Relaxed structures from a DFT study of Re on Ir's site at the 1/2⟨110⟩ 60° dislocation in Ir (Fm-3m)

They can include metastable forms and reference structures, such as a clean host or a free molecule. Learned potentials proposed many of the starting structures, and made any amorphous part.

The defect in the dipole's cell (Ir629Re), relaxed in PBEsol with the first 417 atoms held:
630
Lattice="41.2196 0 -0.6772 1.2199 26.5685 0.7014 0 0 8.1259" pbc="T T T"
Ir 34.02 0.874 -0.262
Ir 29.19 1.041 -0.292
Ir 24.336 1.26 -0.314
Ir 38.848 0.854 -0.192
Ir 35.643 3.057 -0.193
Ir 30.854 3.17 -0.224
Ir 26.027 3.374 -0.24
Ir 32.51 5.323 -0.163
Ir 27.737 5.492 -0.171
Ir 22.82 5.698 -0.175
Ir 40.429 3.069 -0.131
Ir 37.247 5.254 -0.142
Ir 24.94 7.872 -0.109
Ir 20.484 8.04 -0.073
Ir 26.536 10.019 -0.053
Ir 16.011 7.983 0.024
Ir 21.998 10.23 -0.01
Ir 23.564 12.403 0.025
Ir 17.475 10.246 0.074
Ir 19.005 12.484 0.07
Ir 15.953 14.682 0.139
Ir 20.551 14.695 0.09
Ir 22.118 16.889 0.12
Ir 12.946 10.178 0.213
Ir 14.444 12.432 0.158
Ir 11.351 14.57 0.23
Ir 23.715 19.074 0.159
Ir 25.382 21.24 0.206
Ir 11.497 7.925 0.259
Ir 9.859 12.287 0.304
Ir 27.056 23.379 0.269
Ir 28.732 25.497 0.338
Ir 23.893 25.694 0.313
Ir 8.376 9.992 0.387
Ir 5.27 12.09 0.448
Ir 6.76 14.384 0.36
Ir 2.274 7.549 0.544
Ir 6.922 7.704 0.468
Ir 3.773 9.811 0.503
Ir 2.463 0.949 0.604
Ir 3.997 3.19 0.607
Ir 0.762 5.301 0.563
Ir 5.506 5.436 0.586
Ir 7.292 1.122 0.678
Ir 8.803 3.365 0.669
Ir 10.305 5.602 0.677
Ir 12.145 1.304 0.775
Ir 17.028 1.386 0.948
Ir 13.699 3.519 0.879
Ir 21.9 1.357 1.022
Ir 18.641 3.585 1.041
Ir 36.431 0.846 1.119
Ir 31.609 0.943 1.074
Ir 26.766 1.15 1.052
Ir 33.252 3.097 1.143
Ir 28.447 3.265 1.122
Ir 23.597 3.489 1.104
Ir 15.245 5.711 1.092
Ir 38.034 3.048 1.187
Ir 34.88 5.274 1.2
Ir 39.614 5.263 1.228
Ir 30.131 5.398 1.186
Ir 25.317 5.599 1.183
Ir 20.22 5.746 1.175
Ir 27.206 7.746 1.238
Ir 18.258 8.008 1.315
Ir 22.705 7.995 1.259
Ir 24.265 10.141 1.319
Ir 2.131 25.277 1.271
Ir 19.733 10.259 1.379
Ir 21.284 12.469 1.398
Ir 22.851 14.649 1.43
Ir 5.482 23.209 1.39
Ir 6.988 25.452 1.382
Ir 13.752 7.978 1.495
Ir 15.216 10.219 1.49
Ir 16.726 12.467 1.462
Ir 13.652 14.636 1.533
Ir 18.251 14.704 1.465
Ir 24.428 16.827 1.468
Ir 15.171 16.891 1.512
Ir 19.802 16.921 1.481
Ir 12.038 19.034 1.535
Ir 16.707 19.131 1.51
Ir 21.382 19.122 1.511
Ir 8.789 21.141 1.481
Ir 13.537 21.285 1.504
Ir 18.272 21.353 1.531
Ir 10.291 23.387 1.456
Ir 15.081 23.522 1.514
Ir 11.82 25.629 1.454
Ir 12.154 12.372 1.579
Ir 9.054 14.484 1.645
Ir 10.546 16.768 1.584
Ir 7.398 18.868 1.626
Ir 23.007 21.306 1.554
Ir 24.653 23.467 1.613
Ir 19.867 23.557 1.579
Ir 16.652 25.742 1.564
Ir 21.483 25.749 1.647
Ir 9.222 7.81 1.74
Ir 10.664 10.097 1.656
Ir 7.565 12.187 1.735
Ir 5.95 16.577 1.71
Ir 26.309 25.604 1.682
Ir 6.079 9.893 1.807
Ir 0.049 0.886 1.904
Ir 1.602 3.119 1.934
Ir 3.131 5.362 1.928
Ir 4.603 7.618 1.871
Ir 4.875 1.031 1.997
Ir 6.399 3.274 1.99
Ir 7.892 5.521 1.958
Ir 9.719 1.218 2.072
Ir 11.224 3.461 2.081
Ir 14.583 1.353 2.225
Ir 19.468 1.397 2.347
Ir 16.165 3.555 2.34
Ir 12.782 5.647 2.277
Ir 34.02 0.874 2.447
Ir 29.19 1.041 2.416
Ir 24.336 1.26 2.395
Ir 21.138 3.581 2.435
Ir 38.848 0.854 2.517
Ir 35.643 3.057 2.515
Ir 30.854 3.17 2.485
Ir 26.027 3.374 2.469
Ir 32.51 5.323 2.546
Ir 27.737 5.492 2.538
Ir 17.706 5.741 2.507
Ir 22.82 5.698 2.534
Ir 40.429 3.069 2.577
Ir 37.247 5.254 2.567
Ir 24.94 7.872 2.6
Ir 20.484 8.04 2.636
Ir 16.011 7.983 2.732
Ir 26.536 10.019 2.656
Ir 21.998 10.23 2.698
Ir 23.564 12.403 2.733
Ir 4.559 25.355 2.693
Ir 17.475 10.246 2.783
Ir 19.005 12.484 2.778
Ir 15.953 14.682 2.848
Ir 20.551 14.695 2.799
Ir 17.486 16.921 2.847
Ir 22.118 16.889 2.828
Ir 6.395 21.055 2.807
Ir 11.166 21.22 2.848
Ir 7.888 23.301 2.78
Ir 12.688 23.464 2.837
Ir 9.407 25.544 2.772
Ir 12.946 10.178 2.922
Ir 14.444 12.432 2.867
Ir 11.351 14.57 2.938
Ir 12.857 16.839 2.896
Ir 9.711 18.96 2.923
Ir 14.371 19.093 2.871
Ir 19.045 19.142 2.863
Ir 23.715 19.074 2.867
Ir 25.382 21.24 2.915
Ir 15.905 21.333 2.87
Ir 20.639 21.343 2.898
Ir 17.475 23.554 2.904
Ir 14.233 25.7 2.857
Ir 11.497 7.925 2.968
Ir 9.859 12.287 3.013
Ir 8.244 16.68 2.993
Ir 27.056 23.379 2.977
Ir 22.258 23.529 2.953
Ir 28.732 25.497 3.046
Ir 23.893 25.694 3.022
Ir 19.07 25.762 2.969
Ir 8.376 9.992 3.096
Ir 6.76 14.384 3.069
Ir 6.922 7.704 3.177
Ir 3.773 9.811 3.212
Ir 5.27 12.09 3.156
Ir 2.463 0.949 3.312
Ir 3.997 3.19 3.316
Ir 0.762 5.301 3.272
Ir 5.506 5.436 3.295
Ir 2.274 7.549 3.253
Ir 7.292 1.122 3.386
Ir 8.803 3.365 3.377
Ir 10.305 5.602 3.386
Ir 12.145 1.304 3.484
Ir 13.699 3.519 3.587
Ir 17.028 1.386 3.657
Ir 21.9 1.357 3.731
Ir 18.641 3.585 3.749
Ir 36.431 0.846 3.828
Ir 31.609 0.943 3.783
Ir 26.766 1.15 3.761
Ir 28.447 3.265 3.831
Ir 23.597 3.489 3.813
Ir 15.245 5.711 3.801
Ir 38.034 3.048 3.895
Ir 33.252 3.097 3.852
Ir 34.88 5.274 3.908
Ir 39.614 5.263 3.937
Ir 30.131 5.398 3.894
Ir 25.317 5.599 3.892
Ir 20.22 5.746 3.883
Ir 27.206 7.746 3.947
Ir 18.258 8.008 4.023
Ir 22.705 7.995 3.968
Ir 24.265 10.141 4.028
Ir 2.131 25.277 3.98
Ir 19.733 10.259 4.088
Ir 21.284 12.469 4.106
Ir 22.851 14.649 4.139
Ir 5.482 23.209 4.098
Ir 6.988 25.452 4.091
Ir 13.752 7.978 4.203
Ir 15.216 10.219 4.199
Ir 16.726 12.467 4.17
Ir 13.652 14.636 4.241
Ir 18.251 14.704 4.174
Ir 24.428 16.827 4.177
Ir 15.171 16.891 4.221
Ir 19.802 16.921 4.19
Ir 12.038 19.034 4.244
Ir 16.707 19.132 4.218
Ir 21.382 19.122 4.219
Ir 8.789 21.141 4.19
Ir 13.537 21.285 4.213
Ir 18.272 21.353 4.239
Ir 10.291 23.387 4.164
Ir 15.081 23.522 4.222
Ir 11.82 25.629 4.163
Ir 12.154 12.372 4.288
Ir 10.546 16.768 4.292
Ir 7.398 18.868 4.335
Ir 23.007 21.306 4.263
Ir 24.653 23.467 4.322
Ir 19.867 23.557 4.287
Ir 16.652 25.742 4.273
Ir 9.222 7.81 4.449
Ir 10.664 10.097 4.365
Ir 7.565 12.187 4.444
Ir 9.054 14.484 4.353
Ir 5.95 16.577 4.419
Ir 26.309 25.604 4.39
Ir 21.483 25.749 4.355
Ir 6.079 9.893 4.516
Ir 0.049 0.886 4.613
Ir 1.602 3.119 4.642
Ir 3.131 5.362 4.637
Ir 4.603 7.618 4.579
Ir 4.875 1.031 4.705
Ir 6.399 3.274 4.699
Ir 7.892 5.521 4.667
Ir 9.719 1.218 4.78
Ir 11.224 3.461 4.79
Ir 14.583 1.353 4.933
Ir 16.165 3.555 5.048
Ir 12.782 5.647 4.985
Ir 29.19 1.041 5.125
Ir 24.336 1.26 5.103
Ir 19.468 1.397 5.056
Ir 21.138 3.581 5.144
Ir 34.02 0.874 5.156
Ir 38.848 0.854 5.226
Ir 35.643 3.057 5.224
Ir 30.854 3.17 5.194
Ir 26.027 3.374 5.178
Ir 27.737 5.492 5.246
Ir 17.706 5.741 5.216
Ir 22.82 5.698 5.243
Ir 40.429 3.069 5.286
Ir 32.51 5.323 5.254
Ir 37.247 5.254 5.275
Ir 24.94 7.872 5.308
Ir 20.484 8.04 5.344
Ir 16.011 7.983 5.441
Ir 26.536 10.019 5.365
Ir 21.998 10.23 5.407
Ir 23.564 12.403 5.442
Ir 4.559 25.355 5.402
Ir 17.475 10.246 5.492
Ir 19.005 12.484 5.487
Ir 20.551 14.695 5.508
Ir 22.118 16.889 5.537
Ir 6.395 21.055 5.516
Ir 7.888 23.301 5.489
Ir 12.688 23.464 5.546
Ir 9.407 25.544 5.481
Ir 12.946 10.178 5.63
Ir 14.444 12.432 5.576
Ir 11.351 14.57 5.647
Ir 15.953 14.682 5.556
Ir 12.857 16.839 5.605
Ir 17.486 16.921 5.556
Ir 9.711 18.96 5.631
Ir 14.371 19.093 5.58
Ir 19.045 19.142 5.572
Ir 23.715 19.074 5.576
Ir 11.166 21.22 5.557
Ir 25.382 21.24 5.623
Ir 15.905 21.333 5.579
Ir 20.639 21.343 5.607
Ir 17.475 23.554 5.613
Ir 14.233 25.7 5.565
Ir 11.497 7.925 5.676
Ir 9.859 12.287 5.722
Ir 8.244 16.68 5.702
Ir 27.056 23.379 5.686
Ir 22.258 23.529 5.662
Ir 23.893 25.694 5.73
Ir 19.07 25.762 5.678
Ir 8.376 9.992 5.804
Ir 6.76 14.384 5.778
Ir 28.732 25.497 5.755
Ir 6.922 7.704 5.885
Ir 3.773 9.811 5.921
Ir 5.27 12.09 5.865
Ir 2.463 0.949 6.021
Ir 3.997 3.19 6.024
Ir 0.762 5.301 5.981
Ir 5.506 5.436 6.003
Ir 2.274 7.549 5.961
Ir 7.292 1.122 6.095
Ir 8.803 3.365 6.086
Ir 10.305 5.602 6.094
Ir 12.145 1.304 6.192
Ir 13.699 3.519 6.296
Ir 17.028 1.386 6.366
Ir 21.9 1.357 6.439
Ir 36.431 0.846 6.537
Ir 31.609 0.943 6.492
Ir 26.766 1.15 6.47
Ir 28.447 3.265 6.539
Ir 23.597 3.489 6.521
Ir 18.641 3.585 6.458
Ir 15.245 5.711 6.509
Ir 38.034 3.048 6.604
Ir 33.252 3.097 6.561
Ir 34.88 5.274 6.617
Ir 39.614 5.263 6.645
Ir 30.131 5.398 6.603
Ir 25.317 5.599 6.6
Ir 20.22 5.746 6.592
Ir 27.206 7.746 6.655
Ir 18.258 8.008 6.732
Ir 22.705 7.995 6.677
Ir 24.265 10.141 6.737
Ir 2.131 25.277 6.689
Ir 19.733 10.259 6.796
Ir 21.284 12.469 6.815
Ir 22.851 14.649 6.848
Ir 5.482 23.209 6.807
Ir 6.988 25.452 6.799
Ir 13.752 7.978 6.912
Ir 15.216 10.219 6.908
Ir 16.726 12.467 6.879
Ir 18.251 14.704 6.882
Ir 24.428 16.827 6.886
Ir 15.171 16.891 6.929
Ir 19.802 16.921 6.899
Ir 16.707 19.132 6.927
Ir 21.382 19.122 6.928
Ir 8.789 21.141 6.899
Ir 13.537 21.285 6.922
Ir 18.272 21.353 6.948
Ir 10.291 23.387 6.873
Ir 15.081 23.522 6.931
Ir 11.82 25.629 6.871
Ir 12.154 12.372 6.997
Ir 13.652 14.636 6.95
Ir 10.546 16.768 7.001
Ir 7.398 18.868 7.043
Ir 12.038 19.034 6.952
Ir 23.007 21.306 6.971
Ir 24.653 23.467 7.03
Ir 19.867 23.557 6.996
Ir 16.652 25.742 6.982
Ir 10.664 10.097 7.074
Ir 9.054 14.484 7.062
Ir 5.95 16.577 7.128
Ir 26.309 25.604 7.099
Ir 21.483 25.749 7.064
Ir 9.222 7.81 7.158
Ir 6.079 9.893 7.224
Ir 7.565 12.187 7.153
Ir 0.049 0.886 7.322
Ir 3.131 5.362 7.346
Ir 4.603 7.618 7.288
Ir 4.875 1.031 7.414
Ir 1.602 3.119 7.351
Ir 6.399 3.274 7.407
Ir 7.892 5.521 7.376
Ir 9.719 1.218 7.489
Ir 11.224 3.461 7.498
Ir 14.583 1.353 7.642
Ir 12.782 5.647 7.694
Ir 19.468 1.397 7.765
Ir 16.165 3.555 7.757
Ir 21.138 3.581 7.852
Ir 17.706 5.741 7.925
Ir 4.559 25.355 8.11
Ir 6.395 21.055 8.225
Ir 7.888 23.301 8.198
Ir 9.407 25.544 8.19
Ir 12.857 16.839 8.313
Ir 17.486 16.921 8.265
Ir 9.711 18.96 8.34
Ir 14.371 19.093 8.289
Ir 19.045 19.142 8.28
Ir 11.166 21.22 8.266
Ir 15.905 21.333 8.287
Ir 20.639 21.343 8.316
Ir 12.688 23.464 8.254
Ir 17.475 23.554 8.321
Ir 14.233 25.7 8.274
Ir 8.244 16.68 8.411
Ir 22.258 23.529 8.371
Ir 19.07 25.762 8.387
Ir 34.148 7.5 -0.118
Ir 38.822 7.467 -0.115
Ir 29.503 7.643 -0.119
Ir 35.735 9.698 -0.085
Ir 40.366 9.702 -0.11
Ir 31.114 9.809 -0.073
Ir 37.291 11.907 -0.064
Ir 38.827 14.13 -0.053
Ir 40.342 16.378 -0.075
Ir 41.805 18.628 -0.055
Ir 32.687 11.972 -0.033
Ir 28.117 12.182 -0.007
Ir 34.269 14.172 0.005
Ir 29.708 14.349 0.037
Re 35.826 16.372 0.031
Ir 25.145 14.57 0.064
Ir 31.285 16.508 0.081
Ir 26.726 16.74 0.107
Ir 37.322 18.568 0.091
Ir 32.855 18.655 0.141
Ir 28.339 18.903 0.157
Ir 35.22 20.873 0.22
Ir 30.179 21.047 0.21
Ir 40.237 20.881 0.268
Ir 36.831 23.016 0.338
Ir 31.9 23.157 0.284
Ir 3.664 16.477 0.446
Ir 38.463 25.214 0.426
Ir 33.595 25.28 0.364
Ir 2.171 14.211 0.517
Ir 41.779 23.072 0.462
Ir 0.67 11.953 0.553
Ir 36.483 7.47 1.238
Ir 41.158 7.497 1.235
Ir 31.819 7.557 1.235
Ir 33.422 9.737 1.277
Ir 38.05 9.683 1.258
Ir 28.818 9.904 1.289
Ir 34.993 11.931 1.307
Ir 39.588 11.916 1.267
Ir 30.399 12.072 1.335
Ir 36.542 14.145 1.328
Ir 41.101 14.163 1.257
Ir 38.078 16.353 1.333
Ir 3.973 20.985 1.344
Ir 25.841 12.299 1.363
Ir 31.983 14.238 1.376
Ir 27.43 14.465 1.405
Ir 33.564 16.397 1.4
Ir 39.551 18.615 1.399
Ir 29.011 16.631 1.45
Ir 35.079 18.556 1.459
Ir 30.616 18.781 1.506
Ir 26.036 19 1.513
Ir 32.646 20.937 1.566
Ir 37.771 20.857 1.579
Ir 27.771 21.152 1.564
Ir 29.472 23.273 1.63
Ir 34.344 23.049 1.656
Ir 39.316 23.04 1.736
Ir 36.027 25.22 1.743
Ir 31.161 25.385 1.703
Ir 4.465 14.287 1.795
Ir 40.908 25.241 1.843
Ir 1.461 9.747 1.895
Ir 2.971 12.011 1.86
Ir 1.387 16.411 1.886
Ir 2.84 18.654 1.852
Ir 1.479 20.937 2.418
Ir 34.148 7.499 2.59
Ir 38.821 7.47 2.595
Ir 29.502 7.64 2.589
Ir 35.734 9.694 2.624
Ir 40.367 9.703 2.597
Ir 31.114 9.81 2.636
Ir 40.349 16.379 2.643
Ir 37.294 11.894 2.651
Ir 32.693 11.984 2.675
Ir 28.117 12.181 2.702
Ir 38.82 14.133 2.661
Ir 34.263 14.157 2.716
Ir 29.707 14.348 2.745
Ir 35.825 16.35 2.708
Ir 41.807 18.629 2.654
Ir 3.046 23.115 2.666
Ir 25.145 14.57 2.772
Ir 31.277 16.511 2.797
Ir 26.727 16.74 2.817
Ir 32.86 18.646 2.849
Ir 37.301 18.593 2.805
Ir 28.337 18.903 2.865
Ir 35.239 20.884 2.934
Ir 30.179 21.048 2.918
Ir 40.237 20.88 2.977
Ir 36.84 23.027 3.047
Ir 31.899 23.156 2.993
Ir 5.106 18.754 3.079
Ir 38.465 25.216 3.134
Ir 33.595 25.28 3.073
Ir 2.171 14.21 3.225
Ir 3.663 16.477 3.156
Ir 41.779 23.073 3.17
Ir 0.671 11.952 3.261
Ir 36.483 7.468 3.947
Ir 41.16 7.496 3.943
Ir 31.819 7.558 3.943
Ir 33.421 9.737 3.985
Ir 38.051 9.68 3.967
Ir 28.818 9.904 3.998
Ir 34.993 11.928 4.018
Ir 39.591 11.914 3.975
Ir 30.4 12.072 4.043
Ir 36.542 14.131 4.049
Ir 41.103 14.158 3.965
Ir 25.84 12.299 4.071
Ir 31.986 14.242 4.084
Ir 27.429 14.465 4.114
Ir 33.56 16.402 4.118
Ir 38.075 16.357 4.051
Ir 39.545 18.613 4.105
Ir 3.972 20.985 4.052
Ir 29.011 16.631 4.16
Ir 35.08 18.569 4.178
Ir 30.615 18.785 4.214
Ir 26.035 19.001 4.222
Ir 32.649 20.938 4.274
Ir 37.768 20.865 4.29
Ir 27.77 21.152 4.273
Ir 29.471 23.273 4.339
Ir 39.317 23.042 4.445
Ir 34.347 23.05 4.365
Ir 31.159 25.386 4.411
Ir 4.466 14.286 4.503
Ir 36.027 25.221 4.452
Ir 1.461 9.747 4.604
Ir 2.972 12.011 4.569
Ir 1.388 16.41 4.595
Ir 2.841 18.654 4.56
Ir 40.908 25.242 4.552
Ir 1.477 20.937 5.126
Ir 34.148 7.499 5.299
Ir 38.821 7.47 5.301
Ir 29.502 7.64 5.297
Ir 35.734 9.694 5.333
Ir 40.367 9.702 5.307
Ir 31.114 9.81 5.345
Ir 37.295 11.892 5.347
Ir 40.349 16.378 5.335
Ir 32.693 11.984 5.387
Ir 28.117 12.181 5.41
Ir 38.82 14.136 5.365
Ir 34.263 14.158 5.419
Ir 41.805 18.631 5.362
Ir 3.046 23.114 5.375
Ir 29.707 14.348 5.454
Ir 25.145 14.57 5.481
Ir 35.817 16.361 5.477
Ir 31.277 16.509 5.492
Ir 26.727 16.74 5.524
Ir 37.302 18.594 5.506
Ir 32.859 18.644 5.551
Ir 28.338 18.903 5.574
Ir 35.239 20.882 5.629
Ir 30.18 21.047 5.627
Ir 40.237 20.883 5.684
Ir 31.9 23.156 5.701
Ir 5.106 18.754 5.788
Ir 36.838 23.028 5.756
Ir 38.465 25.215 5.843
Ir 33.595 25.28 5.78
Ir 2.171 14.21 5.935
Ir 3.663 16.477 5.862
Ir 41.779 23.073 5.88
Ir 0.671 11.951 5.971
Ir 36.483 7.469 6.656
Ir 41.158 7.497 6.652
Ir 31.819 7.557 6.651
Ir 33.422 9.738 6.693
Ir 38.051 9.682 6.678
Ir 28.818 9.904 6.706
Ir 34.994 11.932 6.728
Ir 39.588 11.917 6.683
Ir 41.101 14.162 6.673
Ir 30.399 12.072 6.751
Ir 25.841 12.299 6.78
Ir 36.539 14.148 6.766
Ir 31.984 14.238 6.795
Ir 27.43 14.465 6.823
Ir 33.56 16.401 6.84
Ir 38.071 16.362 6.77
Ir 39.551 18.619 6.812
Ir 3.973 20.985 6.761
Ir 29.011 16.631 6.87
Ir 35.074 18.563 6.901
Ir 30.616 18.781 6.921
Ir 26.036 19 6.931
Ir 32.646 20.937 6.981
Ir 37.764 20.859 6.999
Ir 27.771 21.152 6.981
Ir 29.472 23.274 7.048
Ir 34.346 23.051 7.074
Ir 31.161 25.385 7.12
Ir 4.465 14.287 7.212
Ir 39.315 23.04 7.154
Ir 36.027 25.22 7.161
Ir 1.461 9.747 7.313
Ir 2.972 12.011 7.278
Ir 1.386 16.411 7.305
Ir 2.839 18.653 7.269
Ir 40.907 25.24 7.261
Ir 1.477 20.936 7.835
Ir 3.046 23.114 8.083
Ir 5.105 18.755 8.497
